Relaxed structures: Fm-3m CoSi2(111) on R-3m BaTiF6(11-20)

8 cells of CoSi2(111) on 3 of BaTiF6(11-20), with [10-1] along [0001]; the film is strained by −2.1% and −4.4% in the plane and +2.9% along its normal. The learned potential PET-MAD placed the film on the substrate, for up to three pairs of terminations. DFT then relaxed up to 6 Å on each side of the interface, with the rest of the substrate held and the rest of the film rigid, and the same atoms of each slab alone.

The interface (15 Ba, 32 Co, 90 F, 64 Si and 15 Ti atoms), relaxed in r2SCAN+rVV10:
216
Lattice="3.5257 6.2508 0 -11.082 6.2508 0 0 0 44.8" pbc="T T F"
F 0.609 2.34 7.118
F -6.825 3.907 7.11
F -1.955 3.907 7.11
F -5.604 8.591 7.118
F -0.735 8.591 7.118
F -8.168 10.158 7.11
F -2.24 1.442 8.317
Ti -3.104 3.125 8.305
F -3.97 4.807 8.323
F 0.899 4.808 8.323
F -8.453 7.693 8.317
F -3.584 7.693 8.317
Ti -9.317 9.376 8.305
Ti -4.447 9.376 8.305
F -5.314 11.058 8.323
Ba -11.08 6.251 8.521
Ba -6.211 6.252 8.521
Ba -1.342 6.252 8.521
F -4.253 2.492 9.686
F 0.617 2.492 9.686
F -1.95 3.761 9.679
F -5.596 8.743 9.686
F -8.163 10.012 9.679
F -3.294 10.012 9.679
F -9.845 5.633 10.826
F -4.976 5.633 10.826
F -0.107 5.633 10.826
F -7.453 6.868 10.823
F -2.584 6.868 10.823
F 2.286 6.868 10.823
Ba -5.541 3.125 12.113
Ba -0.672 3.125 12.113
F -7.902 4.532 12.113
F -3.033 4.532 12.113
F 1.837 4.532 12.113
Ti -8.647 6.251 12.113
Ti -3.778 6.251 12.113
Ti 1.091 6.251 12.113
F -9.393 7.97 12.113
F -4.524 7.97 12.113
F 0.346 7.97 12.113
Ba -6.885 9.376 12.113
F -9.854 5.633 13.407
F -4.984 5.633 13.407
F -0.115 5.633 13.407
F -7.441 6.869 13.407
F -2.572 6.869 13.407
F 2.297 6.869 13.407
F -4.313 2.507 14.493
F 0.557 2.507 14.493
F -1.9 3.744 14.493
F -5.656 8.758 14.493
F -8.113 9.994 14.493
F -3.244 9.994 14.493
Ba 0 0 15.786
F -2.361 1.406 15.786
Ti -3.106 3.125 15.786
Ti 1.763 3.125 15.786
F -3.852 4.844 15.786
F 1.017 4.844 15.786
Ba -6.213 6.251 15.786
Ba -1.343 6.251 15.786
F -8.574 7.657 15.786
F -3.704 7.657 15.786
Ti -4.45 9.376 15.786
F -5.195 11.095 15.786
F -4.313 2.507 17.08
F 0.557 2.507 17.08
F -1.9 3.744 17.08
F -5.656 8.758 17.08
F -8.113 9.994 17.08
F -3.244 9.994 17.08
F -9.854 5.633 18.166
F -4.984 5.633 18.166
F -0.115 5.633 18.166
F -7.441 6.869 18.166
F -2.572 6.869 18.166
F 2.297 6.869 18.166
F -7.898 4.507 19.418
F -3.031 4.514 19.383
F 1.835 4.51 19.392
Ti 1.108 6.228 19.445
Ba -2.005 9.345 19.443
Ba -6.867 9.351 19.446
Ba -0.669 3.113 19.469
Ti -8.633 6.222 19.452
Ti -3.769 6.217 19.451
F -4.537 7.929 19.535
F 0.36 7.936 19.468
F -9.398 7.935 19.557
F 2.357 6.839 20.719
F -9.799 5.567 20.779
F -4.949 5.553 20.768
F -0.043 5.594 20.79
F -7.406 6.813 20.753
F -2.571 6.811 20.771
F -2.019 3.765 21.709
F -8.224 10.055 21.702
F -4.319 2.499 21.772
F -3.387 9.931 21.789
F -5.804 8.734 22.084
F 0.478 2.549 22.157
F -2.317 1.361 23.07
Ti -3.104 3.078 23.1
Ba -6.179 6.192 23.09
Ba -1.347 6.199 23.097
Ba -11.032 6.315 23.063
F -8.496 7.699 23.181
Ti -4.443 9.396 23.208
Ti -9.156 9.463 23.172
F -3.865 4.805 23.261
F 1.052 4.86 23.328
F -3.77 7.636 23.29
F -5.214 11.113 23.267
F -1.765 3.669 24.219
F -7.819 10.158 24.212
F -6.69 3.802 24.332
F -0.779 8.612 24.284
F -5.599 8.813 24.746
F 1.076 2.633 24.862
Si -5.863 8.99 26.576
Si 1.449 2.746 26.66
Si -7.707 5.934 26.812
Si -4.027 5.91 26.799
Si -0.345 5.872 26.839
Si -2.116 2.768 26.883
Si 3.279 5.896 26.851
Si -2.267 9.04 26.868
Co -7.729 8.07 27.499
Co -5.966 11.043 27.531
Co -0.293 1.726 27.61
Co 1.47 4.807 27.573
Co -5.856 4.901 27.579
Co -2.205 4.886 27.575
Co -4.1 8.003 27.576
Co -0.428 7.978 27.585
Si -9.521 6.936 28.407
Si -5.917 6.989 28.442
Si -4.02 3.838 28.451
Si -0.369 3.824 28.459
Si 1.406 6.924 28.455
Si -2.257 6.965 28.466
Si -7.786 10.096 28.494
Si -4.123 10.082 28.459
Si -0.303 1.738 29.898
Si -5.854 4.886 29.882
Si -2.205 4.871 29.89
Si 1.448 4.854 29.895
Si -7.745 8.011 29.852
Si -4.099 8.002 29.889
Si -0.436 7.996 29.893
Si -5.97 11.112 29.866
Co -9.542 6.954 30.733
Co -4.027 3.842 30.755
Co -0.377 3.836 30.768
Co -5.926 6.976 30.755
Co -2.264 6.966 30.762
Co 1.393 6.952 30.76
Co -7.792 10.091 30.774
Co -4.143 10.095 30.763
Si -2.2 2.8 31.633
Si 1.462 2.799 31.63
Si -7.727 5.93 31.649
Si -4.09 5.936 31.636
Si -0.436 5.934 31.638
Si 3.233 5.937 31.64
Si -5.965 9.063 31.639
Si -2.317 9.057 31.638
Si -4.039 3.848 33.083
Si -0.387 3.848 33.083
Si -9.58 6.974 33.083
Si -5.928 6.974 33.083
Si -2.276 6.974 33.083
Si 1.376 6.974 33.083
Si -7.817 10.099 33.083
Si -4.165 10.099 33.083
Co -2.213 2.817 33.929
Co 1.439 2.817 33.929
Co -7.754 5.943 33.929
Co -4.102 5.943 33.929
Co -0.45 5.943 33.929
Co 3.202 5.943 33.929
Co -5.991 9.068 33.929
Co -2.339 9.068 33.929
Si -0.382 1.786 34.769
Si -5.923 4.912 34.769
Si -2.271 4.912 34.769
Si 1.381 4.912 34.769
Si -7.812 8.037 34.769
Si -4.16 8.037 34.769
Si -0.508 8.037 34.769
Si -6.049 11.162 34.769
Si -2.211 2.817 36.227
Si 1.441 2.817 36.227
Si -7.752 5.942 36.227
Si -4.1 5.942 36.227
Si -0.448 5.942 36.227
Si 3.204 5.942 36.227
Si -5.989 9.068 36.227
Si -2.337 9.068 36.227
Co -0.378 1.782 37.088
Co -5.919 4.908 37.088
Co -2.268 4.908 37.088
Co 1.384 4.908 37.088
Co -7.809 8.033 37.088
Co -4.157 8.033 37.088
Co -0.505 8.033 37.088
Co -6.046 11.158 37.088
Si -4.09 3.877 37.766
Si -0.438 3.877 37.766
Si -9.631 7.003 37.766
Si -5.979 7.003 37.766
Si -2.327 7.003 37.766
Si 1.325 7.003 37.766
Si -7.868 10.128 37.766
Si -4.216 10.128 37.766

The strained slab of Fm-3m CoSi2(111) alone (32 Co and 64 Si atoms), relaxed in r2SCAN+rVV10:
96
Lattice="3.5257 6.2508 0 -11.082 6.2508 0 0 0 24" pbc="T T F"
Si -2.133 2.772 6.465
Si 1.519 2.772 6.465
Si -7.674 5.897 6.465
Si -4.022 5.897 6.465
Si -0.37 5.897 6.464
Si 3.282 5.897 6.465
Si -5.911 9.023 6.464
Si -2.259 9.022 6.465
Co -0.303 1.739 7.216
Co -5.844 4.865 7.216
Co -2.192 4.865 7.216
Co 1.46 4.865 7.216
Co -7.733 7.99 7.216
Co -4.081 7.99 7.216
Co -0.429 7.99 7.216
Co -5.97 11.116 7.216
Si -4.008 3.829 8.101
Si -0.356 3.829 8.101
Si -9.549 6.955 8.101
Si -5.897 6.955 8.101
Si -2.245 6.955 8.101
Si 1.407 6.955 8.101
Si -7.786 10.08 8.101
Si -4.134 10.08 8.101
Si -0.306 1.741 9.53
Si -5.847 4.867 9.53
Si -2.195 4.867 9.53
Si 1.457 4.867 9.53
Si -7.736 7.992 9.53
Si -4.084 7.992 9.53
Si -0.433 7.992 9.53
Si -5.974 11.118 9.53
Co -4.016 3.834 10.404
Co -0.364 3.834 10.403
Co -9.557 6.959 10.403
Co -5.905 6.959 10.404
Co -2.253 6.959 10.404
Co 1.399 6.959 10.404
Co -7.794 10.085 10.404
Co -4.142 10.084 10.404
Si -2.185 2.801 11.284
Si 1.467 2.801 11.284
Si -7.726 5.926 11.284
Si -4.074 5.926 11.284
Si -0.422 5.926 11.284
Si 3.23 5.926 11.284
Si -5.963 9.052 11.284
Si -2.311 9.052 11.284
Si -4.028 3.84 12.727
Si -0.376 3.841 12.727
Si -9.569 6.966 12.727
Si -5.917 6.966 12.727
Si -2.265 6.966 12.727
Si 1.387 6.966 12.727
Si -7.806 10.091 12.727
Si -4.154 10.091 12.727
Co -2.203 2.81 13.572
Co 1.449 2.81 13.572
Co -7.744 5.935 13.572
Co -4.092 5.935 13.572
Co -0.44 5.935 13.572
Co 3.212 5.935 13.572
Co -5.981 9.061 13.572
Co -2.329 9.061 13.572
Si -0.371 1.778 14.412
Si -5.912 4.904 14.412
Si -2.261 4.904 14.412
Si 1.391 4.904 14.412
Si -7.801 8.029 14.412
Si -4.149 8.029 14.412
Si -0.498 8.029 14.412
Si -6.039 11.155 14.412
Si -2.2 2.809 15.87
Si 1.452 2.809 15.87
Si -7.741 5.935 15.87
Si -4.089 5.935 15.87
Si -0.438 5.935 15.87
Si 3.214 5.935 15.87
Si -5.978 9.06 15.87
Si -2.327 9.06 15.87
Co -0.368 1.775 16.731
Co -5.909 4.9 16.731
Co -2.257 4.9 16.731
Co 1.395 4.9 16.731
Co -7.798 8.025 16.731
Co -4.146 8.025 16.731
Co -0.494 8.025 16.731
Co -6.035 11.151 16.731
Si -4.079 3.87 17.409
Si -0.427 3.87 17.409
Si -9.62 6.995 17.409
Si -5.968 6.995 17.409
Si -2.316 6.995 17.409
Si 1.336 6.995 17.409
Si -7.857 10.12 17.409
Si -4.205 10.12 17.409
